Relaxed structures from a DFT study of PtF5 adsorbed on Si-terminated PtSi(011) (axes b < a < c)

They can include metastable forms and reference structures, such as a clean host or a free molecule. Learned potentials proposed many of the starting structures, and made any amorphous part.

A slab (F5Pt49Si48), relaxed in rev-vdW-DF2 with the first 48 atoms held:
102
Lattice="13.2958 0 0 -5.9615 11.8844 0 0 0 25" pbc="T T F"
Si 6.135 1.099 6
Si 12.101 1.52 6
Si 1.321 4.07 6
Si 7.286 4.491 6
Si -3.494 7.041 6
Si 2.472 7.462 6
Si 4.988 10.012 6
Si -2.342 10.433 6
Pt 3.877 0.831 6.859
Pt 8.06 2.352 6.859
Pt -0.938 3.802 6.859
Pt 3.245 5.323 6.859
Pt 7.544 6.773 6.859
Pt -1.569 8.294 6.859
Pt 2.729 9.744 6.859
Pt 6.912 11.265 6.859
Pt 10.164 0.376 7.21
Pt 1.167 1.826 7.21
Pt 5.35 3.347 7.21
Pt 9.648 4.797 7.21
Pt 0.535 6.318 7.21
Pt 4.834 7.768 7.21
Pt -4.279 9.289 7.21
Pt 0.019 10.739 7.21
Si 7.906 0.108 8.069
Si 10.422 2.658 8.069
Si 3.091 3.079 8.069
Si 5.607 5.629 8.069
Si -1.723 6.051 8.069
Si 0.793 8.601 8.069
Si 6.758 9.022 8.069
Si -4.021 11.572 8.069
Si 4.608 0.151 9.099
Si 7.124 2.701 9.099
Si -0.206 3.122 9.099
Si 2.31 5.672 9.099
Si 8.275 6.093 9.099
Si -2.505 8.643 9.099
Si 3.461 9.065 9.099
Si 5.977 11.615 9.099
Pt 0.567 0.984 9.958
Pt 4.866 2.433 9.958
Pt 9.049 3.955 9.958
Pt 0.051 5.405 9.958
Pt 4.234 6.926 9.958
Pt 8.533 8.376 9.958
Pt -0.58 9.897 9.958
Pt 3.719 11.347 9.958
Pt -2.663 6.403 10.229
Pt 6.955 0.469 10.265
Pt 11.151 1.977 10.285
Pt 2.137 3.449 10.275
Pt 6.379 4.952 10.253
Pt 1.541 7.907 10.25
Pt 5.808 9.373 10.291
Pt -3.272 10.875 10.257
Si 2.847 1.295 11.095
Si 4.097 4.662 11.086
Si -0.692 7.583 11.11
Si 1.715 10.207 11.11
Si 7.798 10.553 11.121
Si 8.901 1.667 11.21
Si -1.973 4.26 11.164
Si 6.522 7.231 11.158
Si -0.429 1.227 12.27
Si 5.603 1.551 12.27
Si 8.072 4.203 12.314
Si 0.692 4.567 12.293
Si 3.247 7.134 12.298
Si 9.167 7.624 12.267
Si -1.557 10.152 12.278
Si 4.402 10.498 12.26
Pt 5.652 3.823 12.789
Pt 10.034 5.509 12.906
Pt 10.566 0.886 13.016
Pt 0.884 6.885 13.027
Pt 0.462 11.334 13.027
Pt 1.549 2.404 13.078
Pt 5.198 8.322 13.115
Pt -3.901 9.891 13.053
Pt 3.583 0.413 13.163
Pt 3.014 4.9 13.207
Pt 7.28 6.438 13.248
Pt -1.769 7.912 13.201
Pt 2.433 9.29 13.189
Pt 6.702 10.805 13.208
Pt -1.279 3.376 13.281
Pt 8.028 1.991 13.4
Si 3.82 2.74 14.043
Si -1.073 5.685 14.03
Si 1.299 0.179 14.137
Si 2.712 11.56 14.116
Si 7.48 8.679 14.184
Si 0.179 9.079 14.187
Si 4.718 6.314 14.519
Si 10.086 2.782 14.678
Pt 6.254 4.802 15.138
F 7.217 2.835 15.382
F 9.602 4.139 15.421
F 4.066 2.555 15.623
F 3.825 6.932 15.724
F 10.307 1.858 15.982

A slab (F5Pt49Si48), relaxed in rev-vdW-DF2 with the first 48 atoms held:
102
Lattice="13.2958 0 0 -5.9615 11.8844 0 0 0 25" pbc="T T F"
Si 6.135 1.099 6
Si 12.101 1.52 6
Si 1.321 4.07 6
Si 7.286 4.491 6
Si -3.494 7.041 6
Si 2.472 7.462 6
Si 4.988 10.012 6
Si -2.342 10.433 6
Pt 3.877 0.831 6.859
Pt 8.06 2.352 6.859
Pt -0.938 3.802 6.859
Pt 3.245 5.323 6.859
Pt 7.544 6.773 6.859
Pt -1.569 8.294 6.859
Pt 2.729 9.744 6.859
Pt 6.912 11.265 6.859
Pt 10.164 0.376 7.21
Pt 1.167 1.826 7.21
Pt 5.35 3.347 7.21
Pt 9.648 4.797 7.21
Pt 0.535 6.318 7.21
Pt 4.834 7.768 7.21
Pt -4.279 9.289 7.21
Pt 0.019 10.739 7.21
Si 7.906 0.108 8.069
Si 10.422 2.658 8.069
Si 3.091 3.079 8.069
Si 5.607 5.629 8.069
Si -1.723 6.051 8.069
Si 0.793 8.601 8.069
Si 6.758 9.022 8.069
Si -4.021 11.572 8.069
Si 4.608 0.151 9.099
Si 7.124 2.701 9.099
Si -0.206 3.122 9.099
Si 2.31 5.672 9.099
Si 8.275 6.093 9.099
Si -2.505 8.643 9.099
Si 3.461 9.065 9.099
Si 5.977 11.615 9.099
Pt 0.567 0.984 9.958
Pt 4.866 2.433 9.958
Pt 9.049 3.955 9.958
Pt 0.051 5.405 9.958
Pt 4.234 6.926 9.958
Pt 8.533 8.376 9.958
Pt -0.58 9.897 9.958
Pt 3.719 11.347 9.958
Pt 5.797 9.372 10.244
Pt 6.955 0.471 10.272
Pt 11.171 1.971 10.253
Pt 2.135 3.438 10.273
Pt 6.359 4.934 10.26
Pt -2.679 6.411 10.262
Pt 1.543 7.911 10.265
Pt -3.265 10.877 10.277
Si 2.861 1.301 11.117
Si 8.941 1.641 11.124
Si -1.971 4.272 11.123
Si 4.127 4.61 11.125
Si 6.52 7.226 11.106
Si -0.686 7.578 11.125
Si 1.696 10.211 11.121
Si 7.771 10.576 11.065
Si -0.454 1.241 12.271
Si 5.542 1.656 12.285
Si 8.058 4.196 12.299
Si 0.718 4.606 12.292
Si 3.219 7.141 12.291
Si 9.229 7.569 12.284
Si -1.581 10.14 12.287
Si 4.371 10.547 12.283
Pt 10.512 0.99 12.999
Pt 5.739 3.965 13.037
Pt 0.902 6.922 13.046
Pt 5.213 8.34 13.018
Pt 0.394 11.346 13.048
Pt 1.534 2.394 13.082
Pt 10.028 5.398 13.064
Pt -3.918 9.881 13.053
Pt 3.601 0.44 13.212
Pt 7.833 1.903 13.213
Pt -1.243 3.403 13.205
Pt 3.008 4.844 13.204
Pt 7.254 6.393 13.232
Pt -1.783 7.853 13.213
Pt 2.431 9.326 13.194
Pt 6.673 10.834 13.188
Si 1.324 0.147 14.048
Si 4.949 6.1 14.149
Si 7.469 8.693 14.052
Si 2.671 11.615 14.147
Si 3.846 2.724 14.175
Si 9.784 3.125 14.184
Si -0.992 5.692 14.169
Si 0.159 9.093 14.175
F 1.037 0.116 15.714
F 7.417 8.866 15.727
F 11.629 0.786 15.803
F 4.762 10.04 15.891
Pt 6.47 10.915 15.887
F 6.666 10.871 17.892

A slab (F5Pt49Si48), relaxed in rev-vdW-DF2 with the first 48 atoms held:
102
Lattice="13.2958 0 0 -5.9615 11.8844 0 0 0 25" pbc="T T F"
Si 6.135 1.099 6
Si 12.101 1.52 6
Si 1.321 4.07 6
Si 7.286 4.491 6
Si -3.494 7.041 6
Si 2.472 7.462 6
Si 4.988 10.012 6
Si -2.342 10.433 6
Pt 3.877 0.831 6.859
Pt 8.06 2.352 6.859
Pt -0.938 3.802 6.859
Pt 3.245 5.323 6.859
Pt 7.544 6.773 6.859
Pt -1.569 8.294 6.859
Pt 2.729 9.744 6.859
Pt 6.912 11.265 6.859
Pt 10.164 0.376 7.21
Pt 1.167 1.826 7.21
Pt 5.35 3.347 7.21
Pt 9.648 4.797 7.21
Pt 0.535 6.318 7.21
Pt 4.834 7.768 7.21
Pt -4.279 9.289 7.21
Pt 0.019 10.739 7.21
Si 7.906 0.108 8.069
Si 10.422 2.658 8.069
Si 3.091 3.079 8.069
Si 5.607 5.629 8.069
Si -1.723 6.051 8.069
Si 0.793 8.601 8.069
Si 6.758 9.022 8.069
Si -4.021 11.572 8.069
Si 4.608 0.151 9.099
Si 7.124 2.701 9.099
Si -0.206 3.122 9.099
Si 2.31 5.672 9.099
Si 8.275 6.093 9.099
Si -2.505 8.643 9.099
Si 3.461 9.065 9.099
Si 5.977 11.615 9.099
Pt 0.567 0.984 9.958
Pt 4.866 2.433 9.958
Pt 9.049 3.955 9.958
Pt 0.051 5.405 9.958
Pt 4.234 6.926 9.958
Pt 8.533 8.376 9.958
Pt -0.58 9.897 9.958
Pt 3.719 11.347 9.958
Pt 6.346 4.922 10.238
Pt -2.67 6.41 10.242
Pt -3.266 10.895 10.235
Pt 6.955 0.47 10.268
Pt 11.174 1.968 10.26
Pt 2.138 3.446 10.267
Pt 1.538 7.913 10.277
Pt 5.807 9.381 10.278
Si 2.851 1.305 11.126
Si 8.945 1.639 11.123
Si -1.955 4.266 11.113
Si 4.125 4.611 11.133
Si 6.51 7.221 11.109
Si -0.696 7.584 11.149
Si 1.702 10.213 11.12
Si 7.788 10.571 11.109
Si -0.404 1.231 12.295
Si 5.553 1.647 12.294
Si 8.053 4.191 12.282
Si 0.748 4.624 12.298
Si 3.258 7.176 12.3
Si 9.225 7.595 12.261
Si -1.554 10.147 12.292
Si 4.418 10.555 12.287
Pt -3.898 9.949 12.931
Pt 10.555 0.981 13.035
Pt 5.723 3.959 13.032
Pt 10.085 5.38 12.971
Pt 1.568 2.434 13.068
Pt 7.26 6.383 13.144
Pt 0.93 6.933 13.084
Pt 5.236 8.374 13.11
Pt 0.425 11.342 13.053
Pt 3.598 0.44 13.206
Pt 7.853 1.901 13.211
Pt -1.199 3.389 13.196
Pt 3.04 4.892 13.229
Pt -1.777 7.849 13.219
Pt 2.468 9.352 13.192
Pt 6.704 10.848 13.219
Si 9.798 3.154 14.125
Si 7.524 8.721 14.112
Si 1.331 0.128 14.179
Si 3.831 2.725 14.161
Si -0.974 5.67 14.18
Si 4.995 6.146 14.167
Si 0.196 9.105 14.169
Si 2.7 11.641 14.178
F 8.317 6.037 15.328
F -2.871 8.05 15.372
Pt 8.508 7.939 16.008
F -4.616 9.779 16.619
F 6.681 7.778 16.666
F 9.29 7.139 17.664

A slab (F5Pt49Si48), relaxed in rev-vdW-DF2 with the first 48 atoms held:
102
Lattice="13.2958 0 0 -5.9615 11.8844 0 0 0 25" pbc="T T F"
Si 6.135 1.099 6
Si 12.101 1.52 6
Si 1.321 4.07 6
Si 7.286 4.491 6
Si -3.494 7.041 6
Si 2.472 7.462 6
Si 4.988 10.012 6
Si -2.342 10.433 6
Pt 3.877 0.831 6.859
Pt 8.06 2.352 6.859
Pt -0.938 3.802 6.859
Pt 3.245 5.323 6.859
Pt 7.544 6.773 6.859
Pt -1.569 8.294 6.859
Pt 2.729 9.744 6.859
Pt 6.912 11.265 6.859
Pt 10.164 0.376 7.21
Pt 1.167 1.826 7.21
Pt 5.35 3.347 7.21
Pt 9.648 4.797 7.21
Pt 0.535 6.318 7.21
Pt 4.834 7.768 7.21
Pt -4.279 9.289 7.21
Pt 0.019 10.739 7.21
Si 7.906 0.108 8.069
Si 10.422 2.658 8.069
Si 3.091 3.079 8.069
Si 5.607 5.629 8.069
Si -1.723 6.051 8.069
Si 0.793 8.601 8.069
Si 6.758 9.022 8.069
Si -4.021 11.572 8.069
Si 4.608 0.151 9.099
Si 7.124 2.701 9.099
Si -0.206 3.122 9.099
Si 2.31 5.672 9.099
Si 8.275 6.093 9.099
Si -2.505 8.643 9.099
Si 3.461 9.065 9.099
Si 5.977 11.615 9.099
Pt 0.567 0.984 9.958
Pt 4.866 2.433 9.958
Pt 9.049 3.955 9.958
Pt 0.051 5.405 9.958
Pt 4.234 6.926 9.958
Pt 8.533 8.376 9.958
Pt -0.58 9.897 9.958
Pt 3.719 11.347 9.958
Pt 6.941 0.467 10.266
Pt 11.16 1.969 10.263
Pt 2.137 3.446 10.268
Pt 6.357 4.939 10.256
Pt -2.678 6.415 10.266
Pt 1.546 7.911 10.281
Pt 5.803 9.381 10.258
Pt -3.264 10.873 10.268
Si 2.856 1.303 11.112
Si 8.931 1.636 11.144
Si -1.969 4.275 11.121
Si 4.127 4.616 11.122
Si 6.515 7.24 11.119
Si -0.691 7.575 11.114
Si 1.739 10.217 11.07
Si 7.794 10.546 11.09
Si 5.551 1.668 12.249
Si -0.459 1.242 12.293
Si 8.07 4.202 12.307
Si 0.711 4.631 12.295
Si 3.226 7.152 12.283
Si 9.193 7.604 12.294
Si -1.617 10.169 12.28
Si 4.377 10.573 12.288
Pt 1.541 2.421 13.049
Pt 5.742 3.962 13.022
Pt 10.038 5.432 13.044
Pt 5.202 8.373 13.025
Pt 0.405 11.364 12.965
Pt 10.523 0.974 13.069
Pt 0.895 6.925 13.1
Pt -3.921 9.904 13.106
Pt 3.591 0.462 13.212
Pt 7.879 1.911 13.227
Pt -1.234 3.407 13.2
Pt 3.013 4.874 13.205
Pt 7.24 6.367 13.202
Pt -1.778 7.879 13.22
Pt 2.451 9.347 13.162
Pt 6.701 10.818 13.172
Si 0.19 9.119 14.008
Si 1.313 0.182 14.095
Si 3.845 2.738 14.134
Si 7.459 8.651 14.141
Si 9.807 3.158 14.174
Si -1.005 5.69 14.182
Si 4.965 6.111 14.167
Si 2.686 11.538 14.335
F 0.084 9.636 15.62
F 3.653 11.281 15.614
Pt 0.645 11.754 15.607
F 1.062 0.315 15.675
F 6.91 1.793 15.671
F 0.129 11.807 17.485
